Relaxed point defects in Li4Cs8SbAs3Ge12 (R3)

Each is one defect in a periodic cell, named by the atoms that it adds and removes. Nearby atoms may have rearranged, and its site needn't be the most stable one. Unless it was free, the lattice is the bulk crystal's, which may come from another functional.

Sb in place of one Ge atom (As6Cs16Ge23Li8Sb3, charge -2, atomic moments summing to 0.4 μB), loosely relaxed in r2SCAN:
56
Lattice="-6.8045 -11.7858 0 -13.609 0 0 0 -7.8572 -11.1943" pbc="T T T"
Cs -6.889 -15.844 -10.289
Cs -13.594 -15.768 -9.866
Cs -10.23 -9.868 -9.787
Cs -3.358 -9.836 -9.792
Ge -10.16 -13.827 -9.563
Sb -13.63 -7.852 -9.571
Ge -6.838 -7.842 -9.585
Ge -17.024 -13.716 -9.462
Cs -17.14 -17.628 -8.428
Cs -6.799 -11.918 -8.387
Cs -13.626 -11.771 -8.395
Cs -3.242 -5.841 -8.283
As -19.349 -15.08 -7.209
Li -6.732 -7.887 -6.969
Li -10.14 -13.712 -6.894
Li -13.643 -7.684 -6.856
Li -17.221 -13.806 -6.777
Ge -12.36 -14.947 -6.276
Ge -6.811 -5.349 -6.258
Ge -14.902 -14.944 -6.197
As -10.226 -11.188 -6.057
Ge -11.49 -9.007 -6.075
Ge -8.964 -9.028 -6.096
Ge -13.534 -5.278 -6.058
Ge -7.941 -14.913 -6.033
Ge -16.931 -11.26 -6.021
Ge -15.657 -9.095 -6.041
As -4.56 -9.066 -6.047
Cs -6.705 -11.766 -4.358
Cs -10.204 -5.786 -4.259
Cs -13.488 -11.761 -4.184
Cs -3.222 -5.855 -4.149
Ge -16.927 -9.781 -3.963
Ge -10.186 -9.738 -4
Sb -6.724 -3.925 -3.964
Sb -13.494 -3.752 -3.688
Cs -6.736 -7.906 -2.938
Cs -13.574 -7.697 -2.776
Cs -3.247 -2.017 -2.763
Cs -10.194 -1.919 -2.719
Li -10.246 -9.857 -1.361
Li -17.07 -9.747 -1.331
Li -6.809 -3.959 -1.194
Li -13.692 -4.069 -1.089
Ge -13.637 -1.569 -0.938
Ge -19.167 -11.183 -0.689
Ge -8.093 -11.173 -0.705
Ge -14.901 -11.057 -0.483
As -12.38 -11.107 -0.459
Ge -10.277 -7.339 -0.498
Ge -8.992 -5.184 -0.476
Ge -15.744 -5.231 -0.364
As -11.487 -5.145 -0.366
Ge -4.639 -5.137 -0.387
Ge -6.845 -1.463 -0.446
As -17.07 -7.349 -0.293

As in place of one Cs atom (As7Cs15Ge24Li8Sb2, charge +2), relaxed in r2SCAN:
56
Lattice="-6.8045 -11.7858 0 -13.609 0 0 0 -7.8572 -11.1943" pbc="T T T"
As -1.529 -9.842 -10.979
Cs -13.587 -15.696 -9.884
Cs -9.985 -10.137 -9.686
Cs -6.775 -15.456 -9.601
Ge -10.196 -13.889 -9.606
Ge -17.017 -13.654 -9.557
Sb -13.587 -8.045 -9.574
Ge -7.005 -7.786 -9.621
Cs -6.23 -11.371 -8.583
Cs -3.586 -6.254 -8.465
Cs -10.181 -5.85 -8.326
Cs -13.684 -11.901 -8.14
Li -10.222 -13.719 -7.01
Li -6.829 -7.937 -6.976
Li -17.12 -13.773 -6.905
Li -13.712 -7.872 -6.572
Ge -12.364 -15.073 -6.299
Ge -14.907 -15.007 -6.269
Ge -6.872 -5.434 -6.276
As -10.314 -11.27 -6.063
Ge -11.519 -9.089 -6.103
Ge -9.006 -9.128 -6.094
As -19.215 -15.043 -6.001
Ge -8.146 -15.008 -6.035
Ge -17.031 -11.299 -5.954
As -4.684 -9.105 -5.955
Ge -13.676 -5.387 -6.021
Ge -15.814 -9.141 -5.882
Cs -6.874 -11.812 -4.59
Cs -10.241 -5.961 -4.201
Cs -3.406 -5.932 -4.226
Cs -13.634 -11.739 -4.134
Ge -10.229 -9.839 -4.011
Sb -6.813 -3.974 -4.011
Ge -17.177 -9.934 -3.851
Ge -13.7 -3.879 -3.944
Cs -10.443 -13.749 -2.869
Cs -6.841 -7.794 -2.862
Cs -10.064 -2.081 -2.935
Cs -13.662 -7.811 -2.7
Li -10.578 -9.822 -1.456
Li -16.959 -9.486 -1.365
Li -13.477 -4.099 -1.339
Li -6.882 -3.862 -1.255
Ge -13.084 -1.382 -0.999
Ge -8.262 -11.299 -0.65
Ge -19.344 -10.738 -0.585
Ge -15.196 -11.093 -0.454
As -12.674 -10.954 -0.516
Ge -10.095 -7.471 -0.479
As -16.907 -7.097 -0.514
As -11.387 -5.302 -0.504
Ge -8.889 -5.277 -0.461
Ge -6.976 -1.381 -0.505
Ge -4.692 -5.023 -0.431
Ge -15.817 -4.713 -0.269

As in place of one Cs atom (As7Cs15Ge24Li8Sb2, charge +4), relaxed in r2SCAN:
56
Lattice="-6.8045 -11.7858 0 -13.609 0 0 0 -7.8572 -11.1943" pbc="T T T"
As -3.43 -10.953 -10.603
Cs -13.391 -15.627 -9.811
Cs -10.077 -10.092 -9.659
Cs -7.1 -15.653 -9.573
Ge -10.238 -13.777 -9.631
Ge -16.521 -13.304 -9.556
Ge -6.792 -8.143 -9.624
Sb -13.484 -8.065 -9.544
Cs -3.445 -6.63 -8.621
Cs -6.519 -11.751 -8.232
Cs -13.611 -11.717 -8.226
Cs -10.244 -5.868 -8.226
Li -10.159 -13.644 -7.041
Li -6.682 -7.93 -6.869
Li -17.021 -13.698 -6.798
Li -13.667 -7.816 -6.741
Ge -14.833 -14.988 -6.312
Ge -12.286 -14.988 -6.312
Ge -6.78 -5.379 -6.332
As -19.156 -14.99 -6.135
Ge -8.07 -14.925 -6.106
As -10.205 -11.191 -6.091
Ge -11.445 -9.015 -6.13
Ge -8.928 -9.039 -6.128
Ge -13.635 -5.331 -6.08
Ge -15.72 -9.153 -5.907
Ge -16.948 -11.296 -5.816
As -4.612 -9.149 -5.834
Cs -3.325 -5.914 -4.526
Cs -13.522 -11.789 -4.365
Cs -6.792 -11.763 -4.359
Cs -10.184 -5.865 -4.2
Ge -10.165 -9.755 -4.042
Sb -6.708 -3.928 -4.04
Ge -13.602 -3.828 -4.049
Ge -16.935 -9.793 -3.766
Cs -10.159 -13.674 -3.157
Cs -17.137 -13.774 -2.889
Cs -13.525 -7.819 -2.868
Cs -6.86 -7.812 -2.86
Li -13.459 -3.949 -1.493
Li -10.377 -9.771 -1.447
Li -7.204 -3.649 -1.418
Li -17.098 -9.528 -1.202
As -12.524 -11.171 -0.762
Ge -8.215 -11.22 -0.774
Ge -15.824 -5.098 -0.768
Ge -4.906 -4.802 -0.734
Ge -10.198 -7.337 -0.531
As -11.46 -5.158 -0.497
Ge -8.956 -5.169 -0.483
Ge -19.49 -10.677 -0.446
Ge -14.848 -10.995 -0.213
Ge -14.583 -1.813 -0.161
Ge -5.743 -1.802 -0.158
As -17.571 -6.936 -0.074

As in place of one Cs atom (As7Cs15Ge24Li8Sb2, charge -2), loosely relaxed in r2SCAN:
56
Lattice="-6.8045 -11.7858 0 -13.609 0 0 0 -7.8572 -11.1943" pbc="T T T"
As -1.919 -10.711 -11.094
Cs -13.616 -15.766 -9.897
Ge -17.071 -14.032 -9.726
Ge -10.367 -13.805 -9.589
Cs -10.044 -10.027 -9.633
Ge -7.01 -7.806 -9.633
Sb -13.394 -7.702 -9.597
Cs -7.018 -15.322 -9.42
Cs -4.764 -10.655 -9.22
Cs -3.393 -6.236 -8.528
Cs -13.691 -11.733 -8.321
Cs -10.184 -5.887 -8.344
Li -17.248 -13.812 -7.055
Li -6.811 -7.931 -6.953
Li -10.251 -13.634 -6.943
Li -13.719 -7.782 -6.857
Ge -14.97 -14.981 -6.27
Ge -12.427 -14.985 -6.261
Ge -15.798 -9.212 -6.249
Ge -6.871 -5.383 -6.248
Ge -17.04 -11.362 -5.963
As -10.304 -11.145 -5.996
Ge -11.554 -8.972 -5.999
Ge -9.036 -8.993 -5.999
As -19.316 -15.017 -5.92
Ge -8.231 -14.991 -5.882
As -4.671 -9.147 -5.908
Ge -13.762 -5.379 -5.905
Cs -6.858 -11.768 -4.439
Cs -13.572 -11.781 -4.218
Cs -3.455 -6.008 -4.227
Cs -10.288 -5.808 -4.175
Ge -16.812 -9.822 -4.006
Sb -6.882 -3.916 -3.972
Ge -10.274 -9.726 -3.924
Ge -13.74 -3.913 -3.834
Cs -10.321 -13.658 -2.754
Cs -13.6 -7.821 -2.756
Cs -6.944 -7.816 -2.809
Cs -17.152 -13.652 -2.681
Li -16.748 -9.713 -1.536
Li -10.274 -9.886 -1.285
Li -13.665 -3.973 -1.234
Li -6.881 -3.995 -1.125
Ge -13.579 -1.385 -0.669
Ge -14.801 -10.937 -0.597
Ge -7.919 -10.868 -0.637
Ge -15.83 -5.364 -0.61
Ge -4.758 -5.421 -0.584
Ge -19.029 -10.369 -0.496
Ge -10.281 -7.396 -0.465
As -11.563 -5.226 -0.478
Ge -7.037 -1.453 -0.499
As -12.315 -11.281 -0.401
Ge -9.062 -5.212 -0.439
As -17.784 -7.879 -0.29

As in place of one Cs atom (As7Cs15Ge24Li8Sb2, charge -4), relaxed in r2SCAN:
56
Lattice="-6.8045 -11.7858 0 -13.609 0 0 0 -7.8572 -11.1943" pbc="T T T"
As -10.443 -17.341 -9.829
Cs -7.149 -15.916 -9.787
Ge -10.589 -13.541 -9.769
Cs -13.742 -15.91 -9.702
Cs -10.052 -9.748 -9.68
Cs -3.335 -9.464 -9.726
Ge -6.872 -8.034 -9.654
Sb -13.463 -7.928 -9.717
Ge -17.039 -13.636 -9.448
Cs -13.595 -11.799 -8.476
Cs -6.846 -11.808 -8.525
Cs -10.239 -5.899 -8.353
Li -10.236 -13.672 -7.149
Li -6.799 -7.889 -7.051
Li -17.154 -13.762 -6.877
Li -13.578 -7.868 -6.917
Ge -12.516 -14.915 -6.287
Ge -7.966 -14.9 -6.18
Ge -6.983 -5.32 -6.24
Ge -15.69 -9.236 -6.102
As -4.609 -9.242 -6.103
Cs -3.414 -5.894 -6.107
Ge -13.543 -5.327 -6.146
Ge -15.016 -14.915 -6.041
As -10.163 -11.224 -6.015
Ge -16.934 -11.388 -5.932
Ge -11.436 -9.062 -5.924
Ge -8.914 -9.052 -5.942
As -19.097 -15.008 -5.8
Cs -6.743 -11.822 -4.312
Cs -13.428 -11.786 -4.066
Ge -16.944 -9.779 -3.974
Ge -13.848 -4.023 -3.993
Ge -10.138 -9.866 -3.873
Cs -10.25 -5.966 -3.949
Sb -6.713 -3.977 -3.911
Cs -16.857 -13.657 -2.816
Cs -6.522 -7.823 -2.703
Cs -13.774 -7.835 -2.643
Cs -3.362 -2.135 -2.639
Li -13.478 -4.183 -1.36
Li -16.901 -9.798 -1.272
Li -10.072 -9.894 -1.177
Li -6.976 -4.05 -1.071
Ge -18.957 -11.249 -0.807
Ge -7.898 -11.127 -0.805
Ge -13.473 -1.591 -0.775
As -11.084 -4.354 -0.639
Ge -6.939 -1.561 -0.58
Ge -14.897 -11.184 -0.518
Ge -8.94 -5.611 -0.449
Ge -15.742 -5.249 -0.357
Ge -4.646 -5.089 -0.386
Ge -10.731 -7.551 -0.207
As -17.133 -7.335 -0.222
As -12.125 -10.863 -0.008

As in place of one Cs atom (As7Cs15Ge24Li8Sb2, charge +1, atomic moments summing to 0.5 μB), loosely relaxed in r2SCAN:
56
Lattice="-6.8045 -11.7858 0 -13.609 0 0 0 -7.8572 -11.1943" pbc="T T T"
As -1.589 -9.799 -11.058
Cs -13.606 -15.706 -9.904
Cs -6.775 -15.467 -9.644
Ge -10.222 -13.859 -9.593
Ge -17.013 -13.675 -9.597
Cs -9.958 -10.114 -9.628
Ge -6.989 -7.796 -9.628
Sb -13.653 -8.066 -9.539
Cs -6.237 -11.405 -8.579
Cs -16.998 -17.627 -8.351
Cs -3.58 -6.234 -8.448
Cs -13.735 -11.878 -8.228
Li -17.131 -13.765 -6.953
Li -10.226 -13.686 -6.991
Li -6.828 -7.915 -6.968
Li -13.699 -7.873 -6.609
Ge -14.921 -14.983 -6.274
Ge -12.383 -15.028 -6.289
Ge -6.87 -5.403 -6.287
Ge -8.152 -15 -6.061
Ge -8.996 -9.1 -6.058
As -19.233 -15.028 -6.046
Ge -17.038 -11.293 -5.983
As -10.296 -11.244 -6.027
Ge -11.512 -9.065 -6.048
As -4.682 -9.103 -5.973
Ge -13.688 -5.382 -6.042
Ge -15.804 -9.136 -5.895
Cs -6.859 -11.834 -4.519
Cs -13.625 -11.74 -4.164
Cs -10.258 -5.924 -4.197
Cs -3.4 -5.939 -4.21
Ge -10.218 -9.812 -3.976
Sb -6.837 -3.963 -4.009
Ge -13.689 -3.892 -3.975
Ge -17.149 -9.918 -3.876
Cs -16.889 -13.824 -2.934
Cs -10.444 -13.768 -2.865
Cs -6.841 -7.776 -2.836
Cs -13.677 -7.824 -2.697
Li -10.504 -9.835 -1.41
Li -17.003 -9.574 -1.359
Li -13.528 -4.038 -1.355
Li -6.865 -3.892 -1.242
Ge -12.907 -1.442 -0.705
Ge -8.231 -11.254 -0.614
Ge -19.355 -10.733 -0.64
Ge -15.119 -11.062 -0.486
As -12.599 -11.012 -0.509
Ge -10.122 -7.445 -0.461
As -17.052 -7.202 -0.51
As -11.409 -5.271 -0.501
Ge -4.662 -5.022 -0.457
Ge -6.976 -1.401 -0.503
Ge -8.91 -5.256 -0.446
Ge -15.759 -4.962 -0.396

As in place of one Cs atom (As7Cs15Ge24Li8Sb2, charge -1, atomic moments summing to 0.5 μB), relaxed in r2SCAN:
56
Lattice="-6.8045 -11.7858 0 -13.609 0 0 0 -7.8572 -11.1943" pbc="T T T"
As -1.852 -10.69 -11.107
Cs -13.617 -15.772 -9.886
Ge -17.102 -13.996 -9.707
Ge -10.371 -13.813 -9.583
Cs -10.024 -10.045 -9.62
Ge -7.006 -7.813 -9.621
Sb -13.462 -7.696 -9.588
Cs -7.035 -15.345 -9.426
Cs -4.766 -10.617 -9.211
Cs -3.448 -6.196 -8.489
Cs -13.664 -11.774 -8.267
Cs -10.199 -5.899 -8.335
Li -17.234 -13.81 -7.008
Li -10.249 -13.637 -6.949
Li -6.824 -7.934 -6.949
Li -13.721 -7.807 -6.819
Ge -14.967 -14.982 -6.266
Ge -12.425 -14.979 -6.253
Ge -15.813 -9.21 -6.254
Ge -6.868 -5.382 -6.247
Ge -17.048 -11.362 -5.956
As -10.315 -11.163 -5.993
Ge -11.562 -8.99 -6.004
Ge -9.046 -9.009 -6.003
As -19.321 -15.022 -5.941
Ge -8.236 -15 -5.909
As -4.683 -9.148 -5.913
Ge -13.765 -5.387 -5.928
Cs -6.865 -11.777 -4.488
Cs -13.589 -11.764 -4.193
Cs -3.464 -6.006 -4.23
Cs -10.288 -5.826 -4.178
Ge -16.826 -9.814 -4.009
Sb -6.886 -3.915 -3.972
Ge -10.282 -9.734 -3.928
Ge -13.745 -3.921 -3.865
Cs -10.341 -13.66 -2.802
Cs -13.6 -7.82 -2.755
Cs -6.941 -7.821 -2.824
Cs -17.113 -13.676 -2.716
Li -16.741 -9.726 -1.537
Li -10.315 -9.885 -1.312
Li -13.594 -3.967 -1.299
Li -6.909 -3.976 -1.156
Ge -13.504 -1.348 -0.679
Ge -14.79 -10.939 -0.586
Ge -7.935 -10.846 -0.63
Ge -15.797 -5.297 -0.598
Ge -19.035 -10.41 -0.488
Ge -10.273 -7.412 -0.454
Ge -4.777 -5.395 -0.526
As -11.548 -5.243 -0.485
Ge -7.039 -1.458 -0.486
As -12.308 -11.291 -0.388
Ge -9.051 -5.23 -0.425
As -17.722 -7.823 -0.313

As in place of one Li atom (As7Cs16Ge24Li7Sb2, charge +2), loosely relaxed in r2SCAN:
56
Lattice="-6.8045 -11.7858 0 -13.609 0 0 0 -7.8572 -11.1943" pbc="T T T"
As -11.454 -13.058 -11.188
Cs -13.679 -15.842 -9.921
Cs -6.644 -15.769 -9.941
Cs -3.347 -9.885 -9.83
Cs -10.15 -9.747 -9.802
Ge -6.802 -7.871 -9.694
Ge -16.968 -13.754 -9.596
Sb -13.586 -7.888 -9.627
Ge -9.961 -14.026 -9.256
Cs -16.99 -17.679 -8.558
Cs -3.433 -6.152 -8.459
Cs -13.649 -11.788 -8.38
Cs -6.677 -11.659 -8.404
Li -6.556 -8.033 -7.101
Li -17.171 -13.832 -6.983
Li -13.585 -7.847 -6.885
As -10.569 -13.65 -6.792
Ge -12.36 -15.487 -6.483
Ge -14.854 -15.029 -6.299
As -6.116 -14.709 -6.26
As -9.812 -10.929 -6.262
Ge -13.833 -5.24 -6.293
Ge -16.881 -11.382 -6.074
Ge -15.62 -9.212 -6.069
As -4.51 -9.193 -6.091
Ge -11.345 -8.933 -6.115
Ge -7.106 -5.686 -6.129
Ge -8.641 -15.174 -5.965
Ge -8.812 -8.566 -6.009
Cs -13.396 -11.777 -4.275
Cs -6.731 -11.65 -4.3
Cs -10.462 -5.669 -4.178
Ge -10.062 -9.683 -4.067
Cs -3.418 -6.153 -4.121
Ge -13.847 -3.757 -4.08
Ge -16.902 -9.926 -4.008
Sb -6.716 -3.945 -4.031
Cs -16.96 -13.611 -2.756
Cs -13.647 -7.967 -2.755
Cs -6.75 -7.899 -2.75
Cs -3.397 -1.939 -2.651
Li -10.244 -9.866 -1.414
Li -16.999 -9.747 -1.397
Li -13.54 -3.985 -1.321
Li -6.809 -3.989 -1.207
Ge -19.132 -11.063 -0.691
Ge -8.052 -11.048 -0.696
Ge -13.587 -1.453 -0.727
Ge -14.882 -11.088 -0.568
As -12.368 -11.124 -0.577
Ge -6.83 -1.485 -0.559
As -16.991 -7.315 -0.473
Ge -15.719 -5.169 -0.474
Ge -4.626 -5.143 -0.475
Ge -10.278 -7.401 -0.201
Ge -8.965 -5.135 -0.092

As in place of one Li atom (As7Cs16Ge24Li7Sb2, charge -2), loosely relaxed in r2SCAN:
56
Lattice="-6.8045 -11.7858 0 -13.609 0 0 0 -7.8572 -11.1943" pbc="T T T"
Cs -13.514 -15.783 -9.948
Cs -6.666 -15.726 -9.827
Cs -10.208 -9.92 -9.782
Cs -3.379 -9.841 -9.802
Ge -16.928 -13.753 -9.714
Ge -10.183 -13.827 -9.61
Ge -6.849 -7.855 -9.592
Sb -13.569 -7.914 -9.307
Cs -13.584 -11.852 -8.438
Cs -10.211 -5.934 -8.415
Cs -6.838 -11.769 -8.325
Cs -3.265 -5.939 -8.303
Li -16.944 -13.906 -7.13
Li -10.151 -13.595 -6.962
Li -6.858 -7.983 -6.906
Ge -14.769 -15.04 -6.334
Ge -12.234 -15.038 -6.26
Ge -11.805 -9.282 -6.309
Ge -6.678 -5.439 -6.29
As -14.28 -7.452 -6.216
Ge -13.325 -5.094 -6.204
Ge -7.982 -14.837 -6.139
As -9.897 -11.254 -6.062
Ge -15.746 -9.394 -6.072
As -4.692 -9.243 -6.111
Ge -9.238 -8.877 -6.143
Ge -17.198 -11.538 -6.048
As -19.072 -14.439 -5.934
Cs -13.586 -11.861 -4.26
Cs -3.279 -5.969 -4.267
Cs -10.247 -5.858 -4.262
Cs -6.9 -11.638 -4.105
Ge -10.469 -9.773 -4.135
Ge -13.538 -3.77 -4.054
Ge -17.099 -9.989 -4.007
Sb -6.757 -3.973 -4.016
Cs -10.089 -13.687 -2.86
Cs -13.625 -7.896 -2.792
Cs -6.847 -7.911 -2.812
Cs -10.269 -1.949 -2.714
Li -10.219 -9.885 -1.462
Li -17.098 -9.813 -1.396
Li -13.528 -3.88 -1.44
Li -6.823 -3.923 -1.245
Ge -19.156 -11.115 -0.553
As -16.989 -7.287 -0.613
Ge -15.708 -5.139 -0.598
Ge -13.611 -1.439 -0.578
Ge -14.912 -11.065 -0.495
As -12.389 -11.119 -0.474
Ge -10.175 -7.402 -0.503
As -11.415 -5.207 -0.502
Ge -8.911 -5.237 -0.476
Ge -4.624 -5.109 -0.548
Ge -6.866 -1.468 -0.458
Ge -8.062 -11.049 -0.433

As in place of one Li atom (As7Cs16Ge24Li7Sb2, charge -4), loosely relaxed in r2SCAN:
56
Lattice="-6.8045 -11.7858 0 -13.609 0 0 0 -7.8572 -11.1943" pbc="T T T"
Cs -13.615 -15.757 -10.364
Cs -10.123 -9.897 -9.784
Cs -6.703 -15.645 -9.676
Cs -3.313 -9.847 -9.713
Ge -16.903 -13.748 -9.572
Sb -13.508 -7.834 -9.603
Ge -6.819 -7.766 -9.621
Ge -10.263 -13.814 -9.355
Cs -10.221 -17.643 -8.422
Cs -13.377 -11.927 -8.295
Cs -6.85 -11.763 -8.345
Cs -10.073 -5.824 -8.195
Ge -12.384 -15.178 -7.236
Li -17.135 -13.914 -6.929
Li -6.761 -7.791 -6.933
Li -13.591 -7.689 -6.784
Ge -8.41 -14.603 -6.346
Ge -14.736 -14.911 -6.236
As -10.188 -11.333 -6.155
Ge -16.976 -11.333 -6.13
Ge -15.641 -9.203 -6.147
As -4.55 -9.086 -6.128
Ge -11.368 -8.998 -6.138
Ge -8.885 -8.894 -6.114
Ge -6.835 -5.379 -6.101
Ge -14.046 -5.17 -6.149
As -18.826 -15.511 -5.937
As -10.835 -14.185 -5.683
Cs -6.789 -11.718 -4.41
Cs -13.355 -11.937 -4.255
Cs -3.53 -5.679 -4.287
Ge -13.844 -3.613 -4.22
Ge -16.922 -9.866 -4.067
Ge -10.105 -9.841 -4.117
Cs -10.136 -6.034 -3.955
Sb -7.018 -3.974 -3.806
Cs -13.69 -7.71 -3.098
Cs -10.267 -2.14 -2.948
Cs -6.783 -7.764 -2.815
Cs -3.417 -1.974 -2.465
Li -10.265 -9.728 -1.482
Li -13.534 -4.018 -1.54
Li -16.981 -9.735 -1.423
Li -6.881 -3.976 -1.212
Ge -19.137 -11.062 -0.741
Ge -8.059 -11.035 -0.666
Ge -13.597 -1.456 -0.685
Ge -14.897 -11.128 -0.56
As -12.376 -11.121 -0.54
As -17.061 -7.259 -0.488
Ge -15.763 -5.118 -0.505
As -11.366 -5.178 -0.41
Ge -4.671 -5.078 -0.388
Ge -6.816 -1.497 -0.417
Ge -10.103 -7.345 -0.324
Ge -8.875 -5.181 -0.257

As in place of one Li atom (As7Cs16Ge24Li7Sb2, charge +1, atomic moments summing to 0.5 μB), relaxed in r2SCAN:
56
Lattice="-6.8045 -11.7858 0 -13.609 0 0 0 -7.8572 -11.1943" pbc="T T T"
Cs -13.588 -15.805 -9.924
Cs -6.728 -15.733 -9.915
Cs -3.344 -9.885 -9.79
Cs -10.144 -9.836 -9.833
Ge -6.797 -7.862 -9.684
Ge -16.974 -13.762 -9.576
Sb -13.572 -7.886 -9.619
Ge -10.122 -13.988 -9.447
Cs -16.985 -17.673 -8.565
Cs -3.418 -6.045 -8.5
Cs -13.542 -11.848 -8.403
Cs -6.77 -11.724 -8.43
Li -6.517 -8.03 -7.099
Li -17.167 -13.863 -6.953
Li -13.576 -7.806 -6.871
Ge -12.319 -15.484 -6.363
As -10.601 -13.601 -6.377
Ge -14.832 -15.04 -6.289
As -6.118 -14.699 -6.219
As -9.812 -10.936 -6.249
Ge -13.914 -5.213 -6.232
Ge -16.843 -11.394 -6.086
Ge -15.58 -9.224 -6.075
As -4.474 -9.204 -6.103
Ge -11.328 -8.927 -6.121
Ge -7.115 -5.698 -6.149
Ge -8.791 -8.559 -6.042
Ge -8.625 -15.072 -5.855
Cs -13.37 -11.818 -4.265
Cs -6.721 -11.638 -4.294
Ge -10.021 -9.649 -4.079
Cs -3.429 -6.15 -4.119
Cs -10.453 -5.705 -4.088
Ge -16.87 -9.938 -4.018
Sb -6.808 -4.04 -3.993
Ge -13.824 -3.788 -4.024
Cs -16.974 -13.666 -2.748
Cs -13.618 -7.947 -2.747
Cs -6.793 -7.879 -2.728
Cs -3.423 -1.963 -2.608
Li -10.253 -9.833 -1.453
Li -17.003 -9.747 -1.409
Li -13.537 -3.991 -1.33
Li -6.836 -3.985 -1.219
Ge -19.141 -11.065 -0.695
Ge -8.065 -11.044 -0.68
Ge -13.606 -1.452 -0.72
Ge -14.885 -11.083 -0.556
As -12.368 -11.12 -0.575
Ge -10.223 -7.37 -0.502
As -17 -7.317 -0.457
Ge -15.733 -5.165 -0.458
Ge -4.641 -5.145 -0.453
Ge -6.829 -1.48 -0.546
As -11.447 -5.201 -0.27
Ge -8.956 -5.18 -0.309

As in place of one Li atom (As7Cs16Ge24Li7Sb2, charge -1, atomic moments summing to 0.5 μB), relaxed in r2SCAN:
56
Lattice="-6.8045 -11.7858 0 -13.609 0 0 0 -7.8572 -11.1943" pbc="T T T"
Cs -13.536 -15.779 -9.935
Cs -6.681 -15.688 -9.877
Cs -10.16 -9.936 -9.792
Cs -3.419 -9.874 -9.849
Ge -16.931 -13.755 -9.697
Ge -10.186 -13.828 -9.615
Ge -6.85 -7.857 -9.594
Sb -13.573 -7.911 -9.389
Cs -13.574 -11.881 -8.442
Cs -6.812 -11.779 -8.373
Cs -10.166 -5.916 -8.419
Cs -3.36 -5.897 -8.353
Li -16.966 -13.902 -7.119
Li -10.164 -13.601 -6.971
Li -6.827 -7.95 -6.926
Ge -14.794 -15.026 -6.337
Ge -12.263 -15.011 -6.255
Ge -11.659 -9.338 -6.273
Ge -6.7 -5.415 -6.295
Ge -13.357 -5.061 -6.305
Ge -15.782 -9.39 -6.217
Ge -7.989 -14.795 -6.133
As -4.719 -9.272 -6.099
Ge -9.12 -8.93 -6.108
As -14.345 -7.408 -6.117
Ge -17.189 -11.553 -6.004
As -9.906 -11.273 -6.031
As -19.069 -14.462 -5.881
Cs -13.563 -11.851 -4.264
Cs -10.245 -5.879 -4.291
Cs -3.37 -5.903 -4.238
Cs -6.899 -11.644 -4.073
Ge -10.369 -9.777 -4.083
Ge -13.578 -3.84 -4.071
Ge -17.018 -9.94 -4.045
Sb -6.791 -3.958 -4.019
Cs -10.15 -13.717 -2.849
Cs -6.832 -7.876 -2.83
Cs -13.561 -7.921 -2.713
Cs -10.213 -1.98 -2.682
Li -10.253 -9.874 -1.431
Li -17.058 -9.796 -1.393
Li -13.532 -3.922 -1.43
Li -6.816 -3.932 -1.243
As -16.989 -7.295 -0.587
Ge -15.706 -5.151 -0.581
Ge -13.635 -1.45 -0.551
Ge -19.174 -11.077 -0.531
Ge -14.918 -11.08 -0.493
As -12.4 -11.117 -0.475
Ge -8.09 -11.047 -0.472
Ge -10.183 -7.395 -0.51
As -11.417 -5.201 -0.5
Ge -8.915 -5.235 -0.482
Ge -4.62 -5.116 -0.541
Ge -6.86 -1.473 -0.46

As in place of one Li atom (As7Cs16Ge24Li7Sb2, charge -3, atomic moments summing to 0.4 μB), relaxed in r2SCAN:
56
Lattice="-6.8045 -11.7858 0 -13.609 0 0 0 -7.8572 -11.1943" pbc="T T T"
Cs -13.667 -15.772 -10.367
Cs -10.144 -9.899 -9.812
Cs -6.729 -15.66 -9.698
Cs -3.346 -9.847 -9.714
Ge -16.96 -13.745 -9.583
Sb -13.518 -7.841 -9.581
Ge -6.825 -7.803 -9.624
Ge -10.296 -13.78 -9.461
Cs -10.204 -17.655 -8.431
Cs -13.429 -11.917 -8.324
Cs -6.893 -11.838 -8.31
Cs -10.109 -5.815 -8.244
Ge -12.451 -15.237 -7.299
Li -6.723 -7.832 -6.952
Li -17.154 -13.889 -6.925
Li -13.622 -7.692 -6.774
Ge -14.78 -14.946 -6.231
Ge -8.459 -14.654 -6.194
Ge -16.97 -11.339 -6.101
As -10.165 -11.194 -6.123
Ge -15.659 -9.196 -6.111
As -4.562 -9.111 -6.091
Ge -11.371 -8.93 -6.106
Ge -8.873 -8.904 -6.131
Ge -6.863 -5.427 -6.137
Ge -14.009 -5.177 -6.139
As -18.874 -15.421 -5.922
As -10.952 -14.317 -5.604
Cs -6.779 -11.779 -4.383
Cs -13.362 -11.82 -4.252
Cs -3.417 -5.872 -4.255
Ge -10.079 -9.742 -4.073
Ge -13.839 -3.681 -4.148
Ge -16.928 -9.885 -4.032
Cs -10.052 -5.928 -4.021
Sb -6.675 -3.871 -3.943
Cs -13.574 -7.686 -3.041
Cs -10.205 -2.105 -2.941
Cs -6.749 -7.8 -2.818
Cs -3.328 -1.928 -2.452
Li -13.565 -3.989 -1.511
Li -10.257 -9.755 -1.448
Li -16.965 -9.729 -1.396
Li -6.904 -3.976 -1.287
Ge -19.111 -11.039 -0.693
Ge -8.033 -11.016 -0.652
Ge -13.564 -1.437 -0.678
Ge -14.907 -11.151 -0.558
As -12.386 -11.132 -0.536
As -17.078 -7.247 -0.507
As -11.42 -5.19 -0.486
Ge -15.794 -5.101 -0.495
Ge -10.152 -7.349 -0.387
Ge -8.924 -5.174 -0.351
Ge -4.706 -5.076 -0.409
Ge -6.814 -1.514 -0.432
